Relaxed structures from a DFT study of one Ru atom on free-standing monolayer 1H-TaS2 with one S vacancy in the upper face

They can include metastable forms and reference structures, such as a clean host or a free molecule. Learned potentials proposed many of the starting structures, and made any amorphous part.

A slab (RuS31Ta16, net moment 2 μB), relaxed in rev-vdW-DF2:
48
Lattice="13.3021 0 0 -6.6511 11.52 0 0 0 17" pbc="T T F"
S -0.016 0.033 6.766
S -4.793 8.523 6.795
S 4.824 8.592 6.807
S 1.686 2.931 6.934
S 4.972 2.84 7.049
S 11.617 2.834 7.023
S 6.629 5.694 7.036
S 10.003 5.683 7.011
S 3.356 5.762 7.04
S -1.632 8.646 7.027
S 1.609 8.664 7.018
S 6.622 0.007 7.056
S 9.973 0.023 7.055
S 8.319 2.842 7.059
S 0.025 5.779 7.055
S -3.337 11.483 7.058
Ta 6.699 9.466 7.998
Ta 1.576 0.996 8.445
Ta 0.013 3.788 8.539
Ta 8.327 6.698 8.536
Ta 3.309 9.596 8.547
Ta 8.245 0.941 8.647
Ta 11.777 0.913 8.565
Ta 4.989 0.955 8.62
Ta 3.317 3.837 8.586
Ta 6.655 3.753 8.631
Ta 9.989 3.8 8.613
Ta -1.696 6.73 8.583
Ta 1.722 6.774 8.596
Ta 5.032 6.796 8.562
Ta -3.321 9.523 8.588
Ta -0.03 9.601 8.628
S 5.219 8.953 9.981
S 10.061 0.006 10.113
S -1.609 2.801 10.132
S 1.638 2.825 10.1
S 0.023 5.745 10.101
S 9.982 5.717 10.145
S 3.386 5.791 10.14
S 6.643 5.756 10.114
S 8.365 8.509 10.131
Ru -6.016 10.625 10.05
S 4.937 2.857 10.182
S 8.336 2.863 10.203
S -1.672 8.619 10.185
S 1.692 8.677 10.172
S -3.693 11.395 10.234
S -0.058 11.504 10.218

A slab (RuS31Ta16, net moment 3 μB), relaxed in rev-vdW-DF2:
48
Lattice="13.3021 0 0 -6.6511 11.52 0 0 0 17" pbc="T T F"
Ru 5.276 10.757 6.709
S 9.76 0.047 6.825
S 4.897 8.471 6.817
S 6.6 0.016 7.05
S -1.673 2.939 6.97
S 4.981 2.895 7.031
S 8.267 2.929 7.04
S -0.025 5.744 7.04
S 6.656 5.73 7.041
S -4.958 8.638 6.962
S 1.595 8.621 6.956
S -1.698 8.658 7.031
S 3.338 0.022 7.074
S 1.675 2.904 7.069
S 3.297 5.737 7.052
S 9.949 5.759 7.06
S 0.101 0.091 8.121
Ta 3.239 9.57 8.45
Ta 11.276 1.113 8.528
Ta 6.589 9.249 8.511
Ta 5.008 1.022 8.637
Ta 8.277 1.006 8.596
Ta 3.369 3.849 8.636
Ta 6.601 3.834 8.619
Ta 9.943 3.823 8.607
Ta -0.021 3.854 8.609
Ta -1.677 6.747 8.593
Ta 4.996 6.703 8.592
Ta 8.277 6.739 8.605
Ta 1.644 6.75 8.584
Ta -3.334 9.589 8.612
Ta 0 9.594 8.584
Ta 2.025 1.179 8.778
S 1.684 8.672 10.124
S 4.915 8.673 10.117
S 3.291 11.469 10.125
S 6.656 0.001 10.16
S -1.644 2.87 10.173
S 4.997 2.905 10.231
S 8.287 2.893 10.179
S -0.018 5.771 10.153
S 3.313 5.793 10.155
S 6.634 5.767 10.173
S 9.951 5.763 10.152
S -5.012 8.7 10.17
S -1.669 8.651 10.163
S 1.637 2.986 10.29
S -3.259 11.47 10.291

A slab (RuS31Ta16, net moment 3 μB), relaxed in rev-vdW-DF2:
48
Lattice="13.3021 0 0 -6.6511 11.52 0 0 0 17" pbc="T T F"
Ru -5.305 10.751 6.71
S 3.515 0.046 6.817
S 8.375 8.465 6.817
S -1.616 8.621 6.947
S 6.683 0.021 7.044
S 1.647 2.941 6.965
S 5.012 2.928 7.031
S 8.297 2.898 7.025
S -0.002 5.747 7.03
S 6.628 5.728 7.031
S 9.981 5.734 7.044
S 4.934 8.635 6.965
S 1.68 8.661 7.03
S 9.947 0.029 7.075
S 11.606 2.903 7.075
S 3.332 5.764 7.059
S 13.172 0.083 8.13
Ta -3.256 9.567 8.447
Ta 1.998 1.111 8.517
Ta 6.694 9.246 8.517
Ta 4.995 0.999 8.588
Ta 8.277 1.03 8.632
Ta 3.341 3.817 8.601
Ta 6.669 3.838 8.611
Ta 9.905 3.849 8.632
Ta 0.005 3.861 8.605
Ta 1.644 6.739 8.587
Ta 5.022 6.73 8.601
Ta 8.29 6.706 8.588
Ta -1.672 6.754 8.576
Ta -0.028 9.603 8.576
Ta 3.317 9.597 8.605
Ta 11.256 1.19 8.792
S 3.326 5.768 10.142
S -4.934 8.671 10.118
S -1.703 8.671 10.121
S -3.318 11.469 10.118
S 6.625 0.006 10.152
S 1.621 2.868 10.167
S 4.992 2.891 10.173
S 8.279 2.908 10.227
S -3.337 5.792 10.152
S -0.011 5.777 10.15
S 6.65 5.762 10.173
S 1.65 8.652 10.15
S 4.985 8.694 10.167
S -1.658 2.999 10.29
S 3.231 11.468 10.29

A slab (RuS31Ta16, net moment 3 μB), relaxed in rev-vdW-DF2:
48
Lattice="13.3021 0 0 -6.6511 11.52 0 0 0 17" pbc="T T F"
Ru 5.317 10.76 6.71
S 9.78 0.02 6.812
S 4.902 8.474 6.806
S 1.604 8.608 6.942
S 6.613 0.003 7.033
S -1.658 2.92 6.958
S 4.989 2.882 7.016
S 8.279 2.913 7.019
S -0.015 5.728 7.023
S 3.308 5.727 7.037
S 6.664 5.72 7.023
S 9.96 5.748 7.043
S -4.951 8.633 6.951
S -1.691 8.648 7.015
S 3.339 0.012 7.072
S 1.682 2.882 7.068
S 0.109 0.077 8.177
Ta 3.25 9.559 8.438
Ta 11.278 1.102 8.524
Ta 6.598 9.23 8.51
Ta 5.022 1.01 8.622
Ta 8.286 0.999 8.581
Ta -0.012 3.846 8.597
Ta 3.379 3.838 8.622
Ta 6.614 3.821 8.599
Ta 9.949 3.81 8.59
Ta -1.664 6.734 8.576
Ta 1.651 6.738 8.568
Ta 5.01 6.688 8.578
Ta 8.284 6.724 8.587
Ta -3.321 9.575 8.6
Ta 0.009 9.58 8.568
Ta 2.047 1.172 8.797
S -0.009 5.761 10.139
S 3.323 5.783 10.139
S 9.963 5.75 10.134
S -1.658 8.636 10.149
S 1.692 8.658 10.109
S 4.92 8.659 10.109
S 0.018 11.507 10.145
S 3.297 11.454 10.116
S -1.638 2.861 10.163
S 5.01 2.894 10.214
S 8.297 2.882 10.164
S 6.645 5.752 10.158
S -4.999 8.681 10.161
S 1.646 2.986 10.288
S -3.237 11.451 10.29

A slab (RuS31Ta16, net moment 2 μB), relaxed in rev-vdW-DF2:
48
Lattice="13.3021 0 0 -6.6511 11.52 0 0 0 17" pbc="T T F"
S 13.298 0.003 6.841
S 6.652 0.004 6.964
S -1.653 2.915 6.989
S 1.644 2.917 6.983
S 4.973 2.873 7.013
S 8.326 2.872 7.006
S -0.004 5.803 6.99
S 3.325 5.76 6.968
S 6.649 5.777 7.012
S 9.973 5.757 6.963
S -4.954 8.639 6.983
S -1.629 8.62 6.981
S 1.624 8.621 6.99
S 4.947 8.637 6.983
S -3.308 11.491 6.985
S 3.301 11.494 6.989
Ta 1.627 0.943 8.503
Ta 11.673 0.94 8.514
Ta -0.002 3.893 8.531
Ta -3.272 9.568 8.528
Ta 3.279 9.575 8.53
Ta 6.647 9.638 8.502
Ta 5.034 0.939 8.558
Ta 8.262 0.95 8.56
Ta 6.661 3.835 8.574
Ta 3.335 3.883 8.558
Ta 9.96 3.89 8.56
Ta -1.698 6.708 8.56
Ta 1.686 6.706 8.563
Ta 4.957 6.69 8.558
Ta 8.354 6.691 8.558
Ta -0.008 9.635 8.56
S -1.632 2.863 10.092
S 1.623 2.861 10.09
S 4.964 2.868 10.114
S 8.335 2.868 10.123
S -0.005 5.778 10.123
S 6.649 5.787 10.114
S -1.653 8.634 10.127
S 1.645 8.635 10.123
S -4.992 8.685 10.087
S 4.986 8.684 10.09
Ru -6.647 11.516 10.116
S -3.367 11.5 10.087
S 3.356 11.502 10.092
S -3.325 5.761 10.159
S 3.32 5.763 10.155
S -0.001 11.518 10.159

A slab (RuS31Ta16, net moment 2 μB), relaxed in rev-vdW-DF2:
48
Lattice="13.3021 0 0 -6.6511 11.52 0 0 0 17" pbc="T T F"
S 8.316 2.878 6.945
S -1.675 2.976 6.907
S 1.652 2.996 6.875
S -4.891 8.585 6.868
S -1.637 8.626 6.946
S 4.878 8.589 6.869
S -3.234 11.467 6.874
S 3.238 11.484 6.906
S 4.995 2.891 6.966
S 6.644 5.747 6.963
S -3.299 5.772 6.966
S -0.008 5.787 6.962
S 3.295 5.776 6.978
S 1.635 8.634 6.963
S 0.003 11.493 6.967
S 13.29 0.007 7.21
Ta 1.885 1.091 8.338
Ta 6.649 9.335 8.323
Ta 11.429 1.082 8.411
Ta 5.039 0.964 8.524
Ta 8.255 0.989 8.531
Ta 6.688 3.821 8.539
Ta -0.007 3.885 8.509
Ta 3.356 3.855 8.521
Ta 9.921 3.878 8.53
Ta 4.992 6.685 8.519
Ta 8.335 6.671 8.521
Ta -3.279 9.574 8.496
Ta 3.284 9.585 8.508
Ta 1.615 6.747 8.552
Ta -1.631 6.758 8.554
Ta -0.017 9.555 8.555
Ru -6.615 11.487 9.582
S 1.642 2.865 10.043
S -5.002 8.664 10.031
S 4.994 8.666 10.038
S -3.352 11.518 10.036
S -1.66 2.887 10.063
S 4.982 2.886 10.086
S 8.321 2.876 10.118
S -0.007 5.743 10.123
S -3.316 5.773 10.106
S 3.31 5.77 10.087
S 6.643 5.763 10.086
S -1.69 8.656 10.132
S 1.676 8.655 10.123
S -0.005 11.506 10.107
S 3.322 11.513 10.064

A slab (RuS31Ta16, net moment 2 μB), relaxed in rev-vdW-DF2:
48
Lattice="13.3021 0 0 -6.6511 11.52 0 0 0 17" pbc="T T F"
S -3.248 5.978 6.221
S 8.126 2.647 6.303
S -4.871 8.626 6.364
S 6.556 5.699 6.483
S 4.807 8.546 6.464
S -1.6 8.652 6.545
S 3.33 0.025 6.583
S 4.934 2.854 6.587
S 1.626 8.585 6.631
S -0.038 11.433 6.596
S 3.281 5.688 6.651
S 1.59 2.917 6.822
S 0.024 5.593 6.777
S 10.32 0.126 7.147
S -1.635 2.911 7.253
S -6.578 11.517 7.254
Ta 9.598 4.052 7.434
Ta 6.624 9.248 7.815
Ta 8.255 6.662 7.952
Ta 6.651 3.791 8.067
Ta 4.961 6.692 8.125
Ta -1.638 6.77 8.091
Ta -3.304 9.565 8.081
Ta 8.145 0.796 8.19
Ta 4.985 0.982 8.192
Ta 1.694 6.694 8.247
Ta -0.02 9.558 8.219
Ta 1.95 1.035 8.288
Ta 3.393 3.813 8.258
Ta 3.16 9.484 8.267
Ta 0.144 3.873 8.639
Ru 5.129 11.155 8.945
Ta 10.832 2.022 9.309
S 9.975 5.635 9.4
S 8.554 2.903 9.49
S 8.283 8.602 9.542
S 6.701 5.747 9.602
S -1.732 8.592 9.718
S 5.076 8.793 9.716
S 5.113 2.879 9.761
S 3.397 5.769 9.781
S 1.6 8.576 9.84
S -3.291 11.392 9.81
S -0.063 11.511 9.807
S -0.061 5.89 9.877
S 1.874 2.82 9.978
S 3.089 11.473 10.131
S -1.069 2.959 10.779

A slab (RuS31Ta16, net moment 2 μB), relaxed in rev-vdW-DF2:
48
Lattice="13.3021 0 0 -6.6511 11.52 0 0 0 17" pbc="T T F"
S 8.148 2.723 6.158
S -3.28 5.922 6.181
S 4.951 8.515 6.346
S 8.278 8.618 6.31
S 3.36 11.398 6.257
S -6.578 11.485 6.308
S 3.279 0.04 6.401
S 6.594 5.706 6.365
S 1.657 8.517 6.43
S -1.619 8.624 6.371
S 0.007 11.475 6.362
S 4.914 2.83 6.457
S 3.274 5.657 6.473
S -0.009 5.558 6.649
S 1.549 2.863 6.659
S 11.67 2.777 7.24
Ta 9.621 3.977 7.457
Ru 11.683 0.456 7.836
Ta 6.566 9.599 7.804
Ta 8.396 0.81 7.87
Ta 6.63 3.788 7.947
Ta 8.264 6.688 7.867
Ta -3.347 9.579 7.88
Ta 3.337 9.592 7.917
Ta 1.623 0.859 8.011
Ta 5.036 0.881 7.98
Ta 4.964 6.623 7.984
Ta -1.687 6.754 7.963
Ta 0.037 9.6 7.955
Ta 3.334 3.809 8.104
Ta 1.695 6.668 8.073
Ta 0.108 3.837 8.544
S 8.436 2.844 9.407
S 9.968 5.666 9.353
S 8.241 8.667 9.407
Ta 10.797 2.305 9.49
S 6.683 5.731 9.502
S 5.018 8.634 9.461
S -1.685 8.663 9.494
S 1.7 8.651 9.535
S -3.357 11.449 9.512
S 0.095 11.513 9.512
S 5.062 2.806 9.569
S 3.362 5.733 9.638
S 3.459 11.493 9.615
S 1.83 2.656 9.74
S -0.051 5.95 9.714
S -0.971 3.236 10.842

A slab (RuS31Ta16, net moment 2 μB), relaxed in rev-vdW-DF2:
48
Lattice="13.3021 0 0 -6.6511 11.52 0 0 0 17" pbc="T T F"
S 8.154 2.702 6.154
S -3.294 5.973 6.268
S 3.236 11.331 6.278
S 6.608 5.738 6.397
S -0.053 11.433 6.441
S 4.935 2.834 6.461
S 3.28 5.684 6.539
S 1.632 8.518 6.493
S -1.684 8.64 6.508
S 4.96 8.586 6.47
S 8.246 8.719 6.519
S -3.378 11.494 6.537
S -0.024 5.554 6.72
S 1.539 2.854 6.758
S -1.601 2.784 7.227
Ta 9.604 3.972 7.446
Ru 11.449 0.481 7.865
Ta 8.332 0.811 7.896
Ta 6.615 3.805 7.951
Ta 5.016 6.636 8.038
Ta 8.244 6.675 7.97
Ta 3.281 9.565 8
Ta 5.031 0.95 8.056
Ta 3.392 3.801 8.129
Ta 1.685 6.69 8.131
Ta -1.657 6.753 8.064
Ta -3.354 9.583 8.109
Ta 0.005 9.561 8.055
Ta 6.541 9.383 8.16
Ta 1.967 1.031 8.26
Ta 0.125 3.86 8.615
S 0.026 0.008 9.138
S 8.402 2.843 9.416
S 9.983 5.602 9.411
Ta 10.751 2.346 9.458
S 5.117 2.853 9.63
S 6.686 5.686 9.572
S 8.315 8.544 9.647
S -1.658 8.62 9.644
S 1.69 8.637 9.631
S 0.084 11.516 9.572
S 3.339 11.504 9.634
S 3.378 5.731 9.657
S 4.927 8.527 9.669
S -0.016 5.934 9.805
S -3.17 11.451 9.755
S 1.92 2.837 9.902
S -0.949 3.13 10.846

A slab (RuS31Ta16, net moment 2 μB), relaxed in rev-vdW-DF2:
48
Lattice="13.3021 0 0 -6.6511 11.52 0 0 0 17" pbc="T T F"
S 4.982 2.887 6.922
S 8.323 2.874 6.889
S -0.006 5.74 6.885
S -3.312 5.767 6.902
S 3.31 5.768 6.915
S 6.642 5.762 6.921
S -1.685 8.653 6.873
S 1.677 8.655 6.884
S 0.001 11.505 6.902
S -1.661 2.88 6.956
S 1.639 2.865 6.959
S -4.996 8.659 6.967
S 4.989 8.667 6.957
S -3.346 11.517 6.969
S 3.326 11.518 6.956
Ru 0.005 0.001 7.422
Ta 5.046 0.963 8.483
Ta 8.253 0.993 8.483
Ta 6.698 3.813 8.469
Ta -0.006 3.882 8.5
Ta 3.351 3.854 8.483
Ta 9.917 3.877 8.483
Ta 1.616 6.748 8.453
Ta 4.989 6.69 8.482
Ta 8.34 6.668 8.482
Ta -1.63 6.758 8.454
Ta -3.273 9.569 8.507
Ta -0.016 9.552 8.454
Ta 3.286 9.583 8.499
Ta 11.41 1.092 8.633
Ta 1.882 1.085 8.658
Ta 6.651 9.35 8.653
S 13.291 0.007 9.795
S 4.991 2.893 10.037
S -3.299 5.774 10.043
S -0.004 5.787 10.044
S 3.299 5.776 10.026
S 6.641 5.751 10.037
S 1.637 8.63 10.046
S 0.001 11.49 10.044
S 8.313 2.881 10.072
S -1.674 2.989 10.117
S 1.653 2.988 10.127
S -4.899 8.589 10.124
S -1.637 8.625 10.062
S 4.891 8.595 10.126
S -3.235 11.466 10.126
S 3.225 11.474 10.117

A slab (RuS31Ta16, net moment 2 μB), relaxed in rev-vdW-DF2:
48
Lattice="13.3021 0 0 -6.6511 11.52 0 0 0 17" pbc="T T F"
S -1.62 2.914 6.427
S 3.318 11.466 6.427
S 6.646 0.011 6.53
S 1.637 2.861 6.469
S 5.005 2.883 6.478
S 8.304 2.886 6.48
S 6.657 5.744 6.478
S 0.005 5.759 6.49
S 3.338 5.753 6.518
S 9.965 5.759 6.53
S -1.678 8.649 6.532
S 1.667 8.636 6.49
S -4.977 8.655 6.486
S 4.992 8.671 6.468
S -3.333 11.502 6.486
Ta 11.352 1.126 7.967
Ta 4.959 1.019 8.068
Ta 8.354 0.999 8.065
Ta 1.877 1.08 8.106
Ta 0.009 3.847 8.058
Ta 3.345 3.796 8.054
Ta 6.649 3.841 8.061
Ta 9.963 3.786 8.065
Ta -1.654 6.695 8.073
Ta 1.654 6.725 8.053
Ta 5.037 6.725 8.054
Ta 8.248 6.716 8.068
Ta 6.654 9.355 8.106
Ta -3.353 9.616 8.078
Ta 0.026 9.605 8.073
Ta 3.324 9.589 8.058
S 13.298 0.002 9.094
S 6.641 0.027 9.609
S 5.002 2.897 9.645
S 8.297 2.889 9.644
S 6.643 5.74 9.645
S 0.018 5.764 9.632
S 3.34 5.751 9.588
S 9.948 5.755 9.609
S -1.678 8.649 9.62
S 1.669 8.623 9.632
S 1.67 2.928 9.675
S -1.633 2.956 9.671
S -4.969 8.613 9.69
S 4.951 8.61 9.675
S -3.292 11.517 9.69
S 3.275 11.456 9.671
Ru 11.825 0.852 10.573

A slab (RuS31Ta16, net moment 2 μB), relaxed in rev-vdW-DF2:
48
Lattice="13.3021 0 0 -6.6511 11.52 0 0 0 17" pbc="T T F"
S 3.05 11.345 6.435
S -1.526 3.04 6.519
S 8.225 3.002 6.611
S -3.325 5.771 6.743
S -0.123 11.49 6.67
S 4.879 2.948 6.78
S 0.044 5.749 6.845
S 3.372 5.801 6.847
S 6.588 5.875 6.812
S -1.685 8.593 6.844
S 1.64 8.585 6.809
S 3.206 0.01 6.926
S 1.589 2.685 6.944
S -4.993 8.708 6.875
S 5.134 8.838 6.906
Ta 11.137 1.126 7.69
Ta 8.204 1.089 8.13
Ta 9.943 3.769 8.214
Ta 5.025 0.999 8.302
Ta 6.628 3.867 8.286
Ta -0.009 9.635 8.331
Ta 0.014 3.811 8.394
Ta 3.273 3.878 8.409
Ta -1.687 6.641 8.382
Ta 1.698 6.691 8.417
Ta 8.348 6.672 8.354
Ta 4.974 6.866 8.401
Ta -3.284 9.612 8.447
Ta 3.287 9.587 8.351
Ta 6.879 9.598 8.592
Ta 1.657 0.83 8.682
Ru 11.916 0.008 9.721
S 6.669 0.059 9.844
S 11.68 2.535 9.757
S 8.282 2.898 9.794
S 2.983 11.515 9.797
S 4.982 2.925 9.886
S 9.987 5.61 9.896
S 6.633 5.798 9.894
S -1.59 8.578 9.927
S 1.626 8.647 9.917
S 3.544 0.017 10.01
S 1.671 2.877 10.05
S 0.011 5.707 9.958
S 3.392 5.806 9.979
S -4.849 8.479 10.024
S 4.968 9.028 10.121
S -5.959 11.236 10.565

A slab (RuS31Ta16, net moment 2 μB), relaxed in rev-vdW-DF2:
48
Lattice="13.3021 0 0 -6.6511 11.52 0 0 0 17" pbc="T T F"
S -0.97 3.237 6.158
S 1.831 2.657 7.26
S -0.051 5.95 7.286
S 5.062 2.806 7.432
S 3.362 5.734 7.363
S 3.458 11.493 7.385
Ta 10.797 2.305 7.509
S 6.683 5.732 7.498
S 5.019 8.635 7.54
S -1.685 8.663 7.506
S 1.701 8.652 7.465
S -3.357 11.449 7.487
S 0.096 11.513 7.489
S 8.436 2.844 7.592
S 9.968 5.668 7.648
S 8.241 8.668 7.595
Ta 0.108 3.837 8.456
Ta 3.334 3.809 8.896
Ta 1.695 6.669 8.928
Ta 1.623 0.86 8.988
Ta 5.036 0.881 9.02
Ta 4.965 6.624 9.017
Ta -1.686 6.754 9.038
Ta 0.037 9.6 9.045
Ta 8.397 0.81 9.13
Ta 6.63 3.789 9.053
Ta 8.262 6.688 9.135
Ta -3.345 9.579 9.121
Ta 3.337 9.592 9.085
Ru 11.682 0.456 9.165
Ta 6.564 9.598 9.2
Ta 9.622 3.977 9.542
S 11.67 2.776 9.76
S 1.55 2.862 10.341
S -0.009 5.557 10.352
S 4.914 2.83 10.542
S 3.274 5.657 10.527
S 3.278 0.041 10.599
S 6.593 5.706 10.637
S 1.657 8.517 10.571
S -1.619 8.624 10.63
S 0.007 11.475 10.638
S 4.95 8.514 10.657
S 8.28 8.619 10.692
S 3.36 11.398 10.744
S -6.578 11.487 10.692
S 8.148 2.724 10.842
S -3.281 5.922 10.819

A slab (RuS31Ta16, net moment 2 μB), relaxed in rev-vdW-DF2:
48
Lattice="13.3021 0 0 -6.6511 11.52 0 0 0 17" pbc="T T F"
S -1.068 2.959 6.221
S 3.088 11.473 6.869
S 1.875 2.821 7.022
S -0.061 5.89 7.124
S 5.113 2.879 7.24
S 3.397 5.769 7.22
S 1.6 8.575 7.161
S -3.29 11.392 7.191
S -0.063 11.51 7.194
S -1.732 8.593 7.283
S 5.076 8.792 7.285
S 6.701 5.747 7.399
S 8.554 2.903 7.511
S 8.284 8.602 7.458
S 9.975 5.636 7.6
Ta 10.832 2.022 7.69
Ru 5.128 11.155 8.055
Ta 0.144 3.873 8.361
Ta 1.952 1.035 8.712
Ta 3.394 3.813 8.743
Ta 3.16 9.484 8.734
Ta 8.145 0.796 8.811
Ta 4.985 0.982 8.809
Ta 1.694 6.693 8.754
Ta -0.02 9.558 8.782
Ta 6.651 3.79 8.934
Ta 4.962 6.692 8.876
Ta -1.637 6.77 8.91
Ta -3.304 9.565 8.919
Ta 8.255 6.662 9.048
Ta 6.624 9.248 9.185
Ta 9.599 4.052 9.566
S -1.635 2.91 9.746
S -6.578 11.518 9.744
S 10.32 0.125 9.854
S 1.591 2.917 10.179
S 0.024 5.593 10.224
S 3.281 5.688 10.35
S 3.331 0.025 10.418
S 4.935 2.854 10.415
S 1.626 8.584 10.37
S -0.038 11.433 10.405
S 6.557 5.699 10.518
S 4.808 8.546 10.537
S -1.6 8.653 10.455
S -4.871 8.627 10.636
S 8.127 2.647 10.698
S -3.248 5.978 10.779

A slab (RuS31Ta16, net moment 2 μB), relaxed in rev-vdW-DF2:
48
Lattice="13.3021 0 0 -6.6511 11.52 0 0 0 17" pbc="T T F"
S 2.002 2.736 6.643
S 11.293 2.745 6.642
S -0.006 6.068 6.734
S 5.042 2.898 7.016
S 8.255 2.898 7.012
S -3.318 5.749 7.026
S 3.316 5.752 7.031
S 6.653 5.752 7.01
S 4.956 8.596 6.959
S 8.341 8.588 6.955
S -1.699 8.663 7.022
S 1.694 8.661 7.025
S -3.303 11.486 7.012
S 3.295 11.496 7.011
S 6.651 0.005 7.074
Ta 0 3.795 7.269
S -0.005 0.035 7.676
Ta 6.658 9.334 8.496
Ta 4.95 1.014 8.592
Ta 8.342 1.016 8.593
Ta 1.901 1.184 8.575
Ta 11.4 1.195 8.571
Ta 3.328 3.775 8.563
Ta 9.96 3.781 8.564
Ta 6.649 3.861 8.59
Ta -1.615 6.734 8.568
Ta 1.599 6.728 8.569
Ta 5.001 6.693 8.584
Ta 8.309 6.694 8.586
Ta -3.345 9.6 8.578
Ta -0.001 9.557 8.589
Ta 3.343 9.607 8.576
Ru 0.001 3.748 9.536
S 6.652 -0.001 10.116
S -3.298 5.745 10.121
S 3.297 5.749 10.114
S -1.702 8.643 10.141
S 1.698 8.642 10.138
S 4.999 8.655 10.142
S 8.301 8.65 10.148
S 5.016 2.906 10.154
S 8.281 2.907 10.159
S 6.652 5.759 10.163
S -0.007 5.94 10.235
S -3.354 11.482 10.157
S 3.353 11.49 10.153
S 1.916 2.793 10.358
S 11.382 2.799 10.355

A slab (RuS31Ta16, net moment 2 μB), relaxed in rev-vdW-DF2:
48
Lattice="13.3021 0 0 -6.6511 11.52 0 0 0 17" pbc="T T F"
S 0.706 6.11 6.16
S 3.512 5.588 7.237
S -1.627 2.92 7.332
S 4.99 8.555 7.296
S 1.641 8.832 7.258
S 10.001 0.018 7.395
S 1.665 2.84 7.389
S 5.044 2.817 7.436
S 6.717 5.68 7.432
S -4.913 8.534 7.411
S 6.661 0.026 7.479
S 8.371 2.861 7.484
Ta -0.898 5.264 7.488
S -3.313 11.454 7.461
S -3.268 5.725 7.586
S -1.634 8.506 7.605
S 6.641 11.452 8.017
Ta 1.81 6.759 8.472
Ta 3.324 3.725 8.939
Ta 5.002 6.668 8.913
Ta 6.643 9.266 8.898
Ta 3.357 9.557 8.901
Ta 4.969 0.949 9.042
Ta 8.374 0.94 9.032
Ta 1.827 1.081 9.027
Ta 11.444 1.079 9.041
Ta 6.683 3.791 9.023
Ta 0.014 9.623 9.007
Ru -0.028 3.333 9.085
Ta 10.024 3.687 9.111
Ta 8.259 6.667 9.071
Ta -3.359 9.574 9.062
Ta -2.029 6.858 9.521
S 0.034 5.662 9.717
S 3.198 5.751 10.329
S 1.673 8.471 10.358
S 4.951 8.573 10.502
S 8.301 2.813 10.62
S 4.97 2.881 10.568
S 6.573 5.71 10.572
S 8.259 8.637 10.609
S 3.393 11.386 10.58
S -3.381 11.478 10.618
S 0.026 11.517 10.575
S 1.703 2.839 10.66
S 11.642 2.774 10.757
S 9.813 5.608 10.84
S -1.616 8.821 10.767

A slab (RuS31Ta16, net moment 2 μB), relaxed in rev-vdW-DF2:
48
Lattice="13.3021 0 0 -6.6511 11.52 0 0 0 17" pbc="T T F"
S 0.7 6.122 6.159
S 3.522 5.607 7.229
S -1.644 2.901 7.335
S 1.663 8.847 7.27
S 1.638 2.785 7.39
S 5.04 2.815 7.418
S 6.72 5.696 7.44
S 5.051 8.642 7.401
S 3.425 11.509 7.426
S 6.659 0.016 7.464
S 8.378 2.868 7.475
Ta -0.895 5.254 7.486
S -4.961 8.605 7.514
S -3.37 11.433 7.5
S -3.263 5.74 7.588
S -1.656 8.527 7.619
Ta 1.816 6.766 8.465
Ta 3.318 3.721 8.911
Ta 5.011 6.67 8.928
Ta 4.973 0.945 9.023
Ta 8.373 0.943 9.008
Ta 6.677 3.787 9.014
Ta 0.013 9.622 9.005
Ta 3.366 9.561 8.955
Ta 1.802 1.06 9.08
Ta 11.473 1.088 9.07
Ru -0.032 3.325 9.064
Ta 10.017 3.693 9.116
Ta 8.263 6.662 9.09
Ta 6.644 9.257 9.128
Ta -3.364 9.578 9.124
Ta -2.021 6.861 9.522
S 0.041 5.664 9.707
S 6.628 11.415 10.096
S 3.195 5.736 10.316
S 1.659 8.46 10.365
S 4.961 2.883 10.548
S 6.679 0.009 10.562
S 8.292 2.813 10.613
S 1.72 2.866 10.65
S 6.572 5.685 10.582
S 4.894 8.501 10.604
S 3.33 11.431 10.596
S 8.317 8.541 10.719
S -3.329 11.512 10.651
S 11.629 2.807 10.765
S 9.826 5.597 10.841
S -1.594 8.816 10.782

A slab (RuS31Ta16, net moment 4 μB), relaxed in rev-vdW-DF2:
48
Lattice="13.3021 0 0 -6.6511 11.52 0 0 0 17" pbc="T T F"
S -6.637 11.511 6.842
S -1.634 2.902 6.988
S 1.663 2.906 6.982
S 4.992 2.863 7.011
S 8.347 2.861 7.002
S -3.309 5.745 6.96
S 0.015 5.792 6.987
S 3.343 5.75 6.967
S 6.668 5.766 7.011
S -4.936 8.628 6.984
S -1.609 8.609 6.979
S 1.643 8.611 6.988
S 4.966 8.628 6.983
S -3.288 11.48 6.983
S 0.021 11.513 6.96
S 3.32 11.483 6.988
Ta 1.647 0.932 8.501
Ta 11.691 0.93 8.515
Ta 0.015 3.883 8.529
Ta -3.251 9.557 8.527
Ta 3.296 9.565 8.53
Ta 6.667 9.628 8.504
Ta 5.055 0.927 8.555
Ta 8.279 0.938 8.558
Ta 6.683 3.821 8.571
Ta 3.355 3.871 8.555
Ta 9.978 3.88 8.558
Ta -1.68 6.699 8.559
Ta 1.702 6.697 8.561
Ta 4.976 6.679 8.556
Ta 8.376 6.678 8.556
Ta 0.009 9.625 8.559
S 1.642 2.85 10.088
S -1.613 2.853 10.091
S 4.983 2.857 10.111
S 8.355 2.856 10.123
S 0.014 5.767 10.122
S 6.668 5.776 10.111
S -1.633 8.623 10.127
S 1.663 8.624 10.122
S -4.972 8.673 10.086
S 5.004 8.673 10.089
Ru -6.627 11.508 10.116
S -3.346 11.49 10.085
S 3.374 11.491 10.091
S -3.305 5.75 10.159
S 3.338 5.752 10.151
S 0.019 11.507 10.158
